Relaxed structures from a DFT study of EtCOOH adsorbed on amorphous SiO2 with 4.1 OH per nm²

They can include metastable forms and reference structures, such as a clean host or a free molecule. Learned potentials proposed many of the starting structures, and made any amorphous part.

A slab (C3H18O62Si29), relaxed in r2SCAN+rVV10 with the first 34 atoms held:
112
Lattice="12.0481 0 0 -0.1842 12.0409 0 0 0 32" pbc="T T F"
H 6.495 8.504 5
H 1.397 2.37 5.221
H 5.891 4.253 5.189
H 11.44 11.547 5.236
O 0.269 11.591 5.618
O 0.771 2.226 5.933
O 8.161 3.645 6.092
H 10.633 4.226 6.212
Si 6.606 3.958 6.436
Si 6.571 8.685 6.449
Si 0.771 0.764 6.654
O 7.192 10.182 6.744
H 2.94 4.14 6.884
Si 9.444 3.98 7.027
O 5.941 2.668 7.147
O 7.549 7.546 7.092
O 5.076 8.57 7.086
O 2.237 0.405 7.21
O 6.488 5.182 7.481
O 9.145 0.083 7.704
O 11.695 0.874 7.784
O 9.067 5.368 7.81
O 3.884 10.753 7.875
O 9.703 2.679 7.951
Si 7.654 6.183 7.968
Si 7.948 10.878 8
Si 3.326 0.06 8.346
Si 10.2 1.178 8.301
Si 4.285 9.267 8.312
O 8.806 9.659 8.647
O 2.967 8.441 8.835
O 6.863 11.426 9.101
O 5.329 9.28 9.562
O 2.308 11.819 9.685
Si 3.017 4.297 8.325
O 3.021 5.892 8.456
O 4.473 1.163 8.659
Si 5.364 2.514 8.667
O 4.381 3.744 8.992
O 1.8 3.588 9.128
O 7.322 6.421 9.535
Si 2.851 7.019 9.57
O 6.529 2.619 9.806
O 10.35 1.101 9.903
Si 9.194 9.474 10.217
O 1.404 6.782 10.265
O 11.729 3.287 10.537
O 10.674 10.013 10.51
Si 1.298 3.315 10.645
O 4.134 7.027 10.576
O 9.001 7.962 10.716
Si 7.103 11.492 10.704
O 9.037 3.184 10.78
Si 10.453 2.377 10.905
Si 4.962 8.399 10.912
O 7.967 0.861 11.041
Si 7.605 2.434 11.008
Si 7.658 7.078 10.967
Si 2.013 0.284 11.142
O 8.172 10.36 11.107
O 1.952 1.92 11.195
O 0.334 11.793 11.385
O 6.408 7.992 11.493
O 1.711 4.573 11.612
Si 1.181 6.119 11.737
O 5.859 11.328 11.724
Si 11.424 10.584 11.822
O 3.973 9.255 11.853
O 7.945 6.035 12.159
O 11.72 6.135 12.335
O 2.773 11.621 12.258
O 10.735 1.846 12.4
O 0.213 9.323 12.378
O 7.109 2.759 12.514
O 1.967 7.186 12.691
O 10.362 11.245 12.891
Si 3.366 10.274 12.957
H 3.802 2.836 13.066
H 3.723 5.349 13.44
Si 1.166 8.447 13.368
H 7.984 10.344 13.402
Si 5.947 11.271 13.376
Si 10.285 0.722 13.456
Si 8.267 6.412 13.724
O 9.717 7.162 13.747
O 8.744 0.98 13.826
Si 11.21 6.568 13.844
O 7.132 10.258 13.847
Si 7.359 1.865 13.875
H 5.291 4.671 13.881
O 2.275 9.499 13.878
O 4.568 10.677 13.941
O 6.223 0.723 13.95
C 3.674 3.272 14.063
C 4.231 4.681 14.135
H 7.009 8.247 14.158
O 1.792 1.898 14.356
C 2.215 3.161 14.389
O 7.122 7.315 14.391
O 0.154 7.74 14.419
H 0.836 1.836 14.566
O 8.416 5.042 14.589
H 4.207 2.592 14.735
O 1.485 4.101 14.657
O 11.248 0.993 14.75
O 11.137 5.272 14.812
H 11.94 4.706 14.859
H 9.34 4.878 14.864
H 7.555 3.696 15.081
H 4.125 5.099 15.136
O 7.236 2.774 15.178
H 11.077 0.516 15.565

A slab (C3H18O62Si29), relaxed in r2SCAN+rVV10 with the first 34 atoms held:
112
Lattice="12.0481 0 0 -0.1842 12.0409 0 0 0 32" pbc="T T F"
H 6.495 8.504 5
H 1.397 2.37 5.221
H 5.891 4.253 5.189
H 11.44 11.547 5.236
O 0.269 11.591 5.618
O 0.771 2.226 5.933
O 8.161 3.645 6.092
H 10.633 4.226 6.212
Si 6.606 3.958 6.436
Si 6.571 8.685 6.449
Si 0.771 0.764 6.654
O 7.192 10.182 6.744
H 2.94 4.14 6.884
Si 9.444 3.98 7.027
O 5.941 2.668 7.147
O 7.549 7.546 7.092
O 5.076 8.57 7.086
O 2.237 0.405 7.21
O 6.488 5.182 7.481
O 9.145 0.083 7.704
O 11.695 0.874 7.784
O 9.067 5.368 7.81
O 3.884 10.753 7.875
O 9.703 2.679 7.951
Si 7.654 6.183 7.968
Si 7.948 10.878 8
Si 3.326 0.06 8.346
Si 10.2 1.178 8.301
Si 4.285 9.267 8.312
O 8.806 9.659 8.647
O 2.967 8.441 8.835
O 6.863 11.426 9.101
O 5.329 9.28 9.562
O 2.308 11.819 9.685
Si 3.021 4.294 8.328
O 3.016 5.89 8.457
O 4.469 1.166 8.661
Si 5.368 2.513 8.668
O 4.39 3.748 8.99
O 1.817 3.581 9.15
O 7.32 6.417 9.535
Si 2.849 7.018 9.57
O 6.53 2.613 9.807
O 10.356 1.102 9.902
Si 9.197 9.472 10.216
O 1.405 6.771 10.271
O 11.734 3.287 10.538
O 10.678 10.005 10.513
O 4.132 7.027 10.577
Si 1.3 3.311 10.663
O 9.005 7.957 10.708
Si 7.111 11.49 10.704
O 9.039 3.187 10.761
Si 10.452 2.377 10.907
Si 4.964 8.398 10.908
O 7.974 0.859 11.04
Si 7.614 2.432 11.004
Si 7.662 7.079 10.965
Si 2.007 0.276 11.142
O 8.171 10.352 11.101
O 1.95 1.915 11.23
O 0.334 11.783 11.391
O 6.408 7.989 11.49
O 1.714 4.568 11.639
Si 1.184 6.12 11.748
O 5.866 11.328 11.725
O 3.974 9.257 11.847
Si 11.405 10.587 11.835
O 7.95 6.043 12.164
O 2.776 11.628 12.266
O 10.721 1.858 12.399
O 11.73 6.119 12.361
O 0.202 9.328 12.397
O 7.125 2.761 12.511
O 1.97 7.198 12.692
O 10.332 11.251 12.877
Si 3.375 10.274 12.953
Si 1.163 8.456 13.376
Si 5.966 11.278 13.375
Si 10.327 0.73 13.491
H 3.398 2.434 13.624
H 8.043 10.443 13.555
Si 8.266 6.445 13.724
O 9.722 7.184 13.746
O 6.237 0.732 13.946
O 8.773 1.006 13.851
Si 7.385 1.872 13.877
Si 11.209 6.573 13.859
O 2.284 9.502 13.878
O 7.146 10.269 13.861
O 4.583 10.676 13.932
H 7.049 8.309 14.146
O 7.121 7.367 14.365
O 0.168 7.731 14.432
H 3.233 4.951 14.471
O 2.282 4.819 14.583
O 8.39 5.086 14.612
H 1.936 0.712 14.712
C 3.109 2.536 14.679
C 1.982 3.522 14.71
O 11.303 0.844 14.762
O 0.804 3.232 14.832
H 11.775 4.583 14.849
O 11.095 5.293 14.842
H 11.821 1.655 14.879
H 9.31 4.932 14.903
H 7.545 3.718 15.066
O 7.205 2.803 15.162
H 3.98 2.968 15.184
H 3.61 0.531 15.254
C 2.741 1.186 15.273
H 2.411 1.293 16.307

A slab (C3H18O62Si29), relaxed in r2SCAN+rVV10 with the first 34 atoms held:
112
Lattice="12.0481 0 0 -0.1842 12.0409 0 0 0 32" pbc="T T F"
H 6.495 8.504 5
H 1.397 2.37 5.221
H 5.891 4.253 5.189
H 11.44 11.547 5.236
O 0.269 11.591 5.618
O 0.771 2.226 5.933
O 8.161 3.645 6.092
H 10.633 4.226 6.212
Si 6.606 3.958 6.436
Si 6.571 8.685 6.449
Si 0.771 0.764 6.654
O 7.192 10.182 6.744
H 2.94 4.14 6.884
Si 9.444 3.98 7.027
O 5.941 2.668 7.147
O 7.549 7.546 7.092
O 5.076 8.57 7.086
O 2.237 0.405 7.21
O 6.488 5.182 7.481
O 9.145 0.083 7.704
O 11.695 0.874 7.784
O 9.067 5.368 7.81
O 3.884 10.753 7.875
O 9.703 2.679 7.951
Si 7.654 6.183 7.968
Si 7.948 10.878 8
Si 3.326 0.06 8.346
Si 10.2 1.178 8.301
Si 4.285 9.267 8.312
O 8.806 9.659 8.647
O 2.967 8.441 8.835
O 6.863 11.426 9.101
O 5.329 9.28 9.562
O 2.308 11.819 9.685
Si 3.017 4.299 8.33
O 3.009 5.894 8.465
O 4.469 1.166 8.66
Si 5.367 2.515 8.67
O 4.385 3.748 8.989
O 1.808 3.599 9.155
O 7.321 6.418 9.535
Si 2.851 7.022 9.579
O 6.523 2.619 9.818
O 10.353 1.094 9.9
Si 9.201 9.47 10.213
O 1.41 6.785 10.293
O 11.724 3.284 10.538
O 10.69 9.993 10.492
O 4.136 7.03 10.581
Si 1.29 3.314 10.663
O 9.006 7.956 10.708
Si 7.114 11.489 10.706
O 9.04 3.183 10.766
Si 10.449 2.367 10.904
Si 4.966 8.402 10.913
O 7.974 0.86 11.035
Si 7.612 2.432 11.012
Si 7.661 7.08 10.964
Si 2.016 0.283 11.142
O 8.188 10.361 11.102
O 1.943 1.919 11.215
O 0.34 11.785 11.38
O 6.414 7.999 11.487
O 1.681 4.567 11.655
O 5.875 11.326 11.733
Si 1.171 6.122 11.76
Si 11.443 10.56 11.802
O 3.977 9.258 11.854
O 7.942 6.046 12.166
O 0.26 9.304 12.333
O 2.774 11.625 12.262
O 10.729 1.823 12.389
O 11.714 6.144 12.372
O 7.15 2.749 12.53
O 1.973 7.16 12.736
H 3.749 3.223 12.866
O 10.388 11.201 12.881
Si 3.38 10.282 12.957
Si 1.181 8.455 13.371
Si 5.971 11.272 13.386
Si 10.336 0.677 13.458
H 8.033 10.398 13.543
Si 8.246 6.466 13.724
O 9.696 7.223 13.735
O 8.796 0.95 13.836
Si 7.424 1.851 13.886
C 4.02 3.351 13.914
Si 11.184 6.623 13.861
O 2.29 9.505 13.882
O 7.137 10.241 13.863
O 4.581 10.69 13.939
O 6.276 0.718 13.967
H 4.809 4.1 13.972
H 7.02 8.325 14.146
H 4.417 2.408 14.284
H 2.444 4.774 14.424
O 7.095 7.382 14.359
O 0.146 7.786 14.423
O 1.955 1.597 14.514
H 1.125 1.069 14.571
O 8.386 5.114 14.62
O 11.334 0.815 14.735
C 2.824 3.8 14.739
C 1.662 2.86 14.767
H 9.304 4.986 14.931
O 11.081 5.376 14.882
O 0.514 3.21 15.045
H 11.756 4.663 14.958
H 11.447 1.731 15.059
H 7.601 3.707 15.066
O 7.34 2.77 15.185
H 3.113 3.926 15.79
